Relaxed structures: Fm-3m Na2Se(111) on R-3m NiBr2(0001)

4 cells of Na2Se(111) on 7 of NiBr2(0001), with [1-10] along [5-4-10]; the film is strained by +1.2% and +1.2% in the plane and −0.6% along its normal. The learned potential PET-MAD placed the film on the substrate, for up to three pairs of terminations. DFT then relaxed up to 6 Å on each side of the interface, with the rest of the substrate held and the rest of the film rigid, and the same atoms of each slab alone.

The interface (42 Br, 40 Na, 21 Ni and 20 Se atoms), relaxed in r2SCAN+rVV10:
123
Lattice="-1.8214 9.4645 0 -7.2858 -6.3097 0 0 0 50.4" pbc="T T F"
Br -5.464 -3.155 7.593
Br -7.286 0 7.593
Br -3.643 0 7.593
Br 0 0 7.593
Br -5.464 3.155 7.593
Br -1.821 3.155 7.593
Br -3.643 6.31 7.593
Ni -7.286 -2.103 9.012
Ni -3.643 -2.103 9.012
Ni -5.464 1.052 9.012
Ni -1.821 1.052 9.012
Ni -7.286 4.206 9.012
Ni -3.643 4.206 9.012
Ni -1.821 7.361 9.012
Br -7.286 -4.206 10.431
Br -5.464 -1.052 10.431
Br -1.821 -1.052 10.431
Br -7.286 2.103 10.431
Br -3.643 2.103 10.431
Br -5.464 5.258 10.431
Br -1.821 5.258 10.431
Br -7.286 -2.103 13.664
Br -3.643 -2.103 13.664
Br -5.464 1.052 13.664
Br -1.821 1.052 13.664
Br -7.286 4.206 13.664
Br -3.643 4.206 13.664
Br -1.821 7.361 13.664
Ni -7.286 -4.206 15.083
Ni -5.464 -1.052 15.083
Ni -1.821 -1.052 15.083
Ni -7.286 2.103 15.083
Ni -3.643 2.103 15.083
Ni -5.464 5.258 15.083
Ni -1.821 5.258 15.083
Br -5.464 -3.155 16.502
Br -7.286 0 16.502
Br -3.643 0 16.502
Br 0 0 16.502
Br -5.464 3.155 16.502
Br -1.821 3.155 16.502
Br -3.643 6.31 16.502
Br -7.285 -4.207 19.747
Br -5.464 -1.054 19.746
Br -1.82 -1.051 19.743
Br -7.287 2.101 19.741
Br -3.642 2.103 19.732
Br -5.467 5.26 19.742
Br -1.822 5.26 19.743
Ni -5.461 -3.157 21.161
Ni -7.288 0.004 21.158
Ni -3.641 0.006 21.153
Ni -5.46 3.152 21.151
Ni -1.83 3.152 21.154
Ni -3.642 6.31 21.156
Ni -1.821 9.46 21.158
Br -7.287 -2.103 22.579
Br -3.643 -2.103 22.588
Br -5.455 1.052 22.583
Br -1.824 1.06 22.587
Br -7.285 4.2 22.586
Br -3.65 4.206 22.582
Br -1.819 7.36 22.593
Na -3.682 1.672 25.49
Na -8.239 3.249 25.507
Na -4.596 6.4 25.508
Na -7.316 -1.486 25.579
Se -1.863 -0.435 26.439
Se -2.765 4.298 26.449
Se -5.497 -3.59 26.454
Se -6.417 1.151 26.451
Na -4.585 -0.955 27.406
Na -0.95 2.186 27.406
Na -5.499 3.772 27.405
Na -1.868 6.935 27.405
Na -5.505 -3.584 29.354
Na -1.865 -0.431 29.352
Na -6.419 1.151 29.354
Na -2.772 4.303 29.353
Se -4.596 -0.955 30.33
Se -0.953 2.2 30.33
Se -5.507 3.777 30.33
Se -1.864 6.932 30.33
Na -7.328 -1.481 31.286
Na -3.685 1.674 31.286
Na -8.239 3.251 31.286
Na -4.596 6.406 31.286
Na -4.595 -0.956 33.239
Na -0.952 2.199 33.239
Na -5.506 3.777 33.239
Na -1.863 6.931 33.239
Se -7.328 -1.481 34.195
Se -3.685 1.674 34.195
Se -8.239 3.251 34.195
Se -4.596 6.406 34.195
Na -5.506 -3.584 35.151
Na -1.863 -0.43 35.151
Na -6.417 1.148 35.151
Na -2.774 4.303 35.151
Na -7.327 -1.481 37.103
Na -3.684 1.673 37.103
Na -8.238 3.251 37.103
Na -4.595 6.406 37.103
Se -5.507 -3.584 38.059
Se -1.864 -0.429 38.059
Se -6.417 1.148 38.059
Se -2.774 4.303 38.059
Na -4.601 -0.958 39.017
Na -0.958 2.197 39.017
Na -5.512 3.774 39.017
Na -1.869 6.929 39.017
Na -5.497 -3.579 40.949
Na -1.854 -0.424 40.949
Na -6.408 1.154 40.949
Na -2.765 4.308 40.949
Se -4.591 -0.955 41.958
Se -0.948 2.2 41.958
Se -5.501 3.777 41.958
Se -1.859 6.932 41.958
Na -7.326 -1.48 42.797
Na -3.683 1.675 42.797
Na -8.236 3.253 42.797
Na -4.593 6.407 42.797

The strained slab of Fm-3m Na2Se(111) alone (40 Na and 20 Se atoms), relaxed in r2SCAN+rVV10:
60
Lattice="-1.8214 9.4645 0 -7.2858 -6.3097 0 0 0 30.24" pbc="T T F"
Na -7.33 -1.48 6.532
Na -3.688 1.677 6.53
Na -8.24 3.256 6.527
Na -4.596 6.409 6.53
Se -5.507 -3.584 7.361
Se -1.866 -0.427 7.36
Se -6.42 1.149 7.36
Se -2.776 4.304 7.361
Na -4.599 -0.954 8.357
Na -0.956 2.201 8.357
Na -5.509 3.778 8.358
Na -1.866 6.938 8.354
Na -5.508 -3.585 10.286
Na -1.865 -0.43 10.285
Na -6.417 1.148 10.287
Na -2.775 4.302 10.286
Se -4.596 -0.954 11.246
Se -0.953 2.201 11.246
Se -5.506 3.778 11.246
Se -1.864 6.933 11.246
Na -7.328 -1.48 12.202
Na -3.685 1.675 12.202
Na -8.238 3.252 12.202
Na -4.596 6.407 12.202
Na -4.595 -0.954 14.155
Na -0.952 2.2 14.155
Na -5.506 3.778 14.155
Na -1.863 6.933 14.155
Se -7.328 -1.48 15.111
Se -3.685 1.675 15.111
Se -8.239 3.253 15.111
Se -4.596 6.408 15.111
Na -5.506 -3.583 16.067
Na -1.863 -0.428 16.067
Na -6.417 1.149 16.067
Na -2.774 4.304 16.067
Na -7.327 -1.48 18.019
Na -3.684 1.675 18.019
Na -8.238 3.252 18.019
Na -4.595 6.407 18.019
Se -5.506 -3.583 18.975
Se -1.864 -0.428 18.975
Se -6.417 1.149 18.975
Se -2.774 4.304 18.975
Na -4.601 -0.957 19.933
Na -0.958 2.198 19.933
Na -5.512 3.775 19.933
Na -1.869 6.93 19.933
Na -5.497 -3.577 21.865
Na -1.854 -0.423 21.865
Na -6.408 1.155 21.865
Na -2.765 4.31 21.865
Se -4.591 -0.954 22.874
Se -0.948 2.201 22.874
Se -5.501 3.778 22.874
Se -1.859 6.933 22.874
Na -7.325 -1.478 23.713
Na -3.683 1.676 23.713
Na -8.236 3.254 23.713
Na -4.593 6.409 23.713
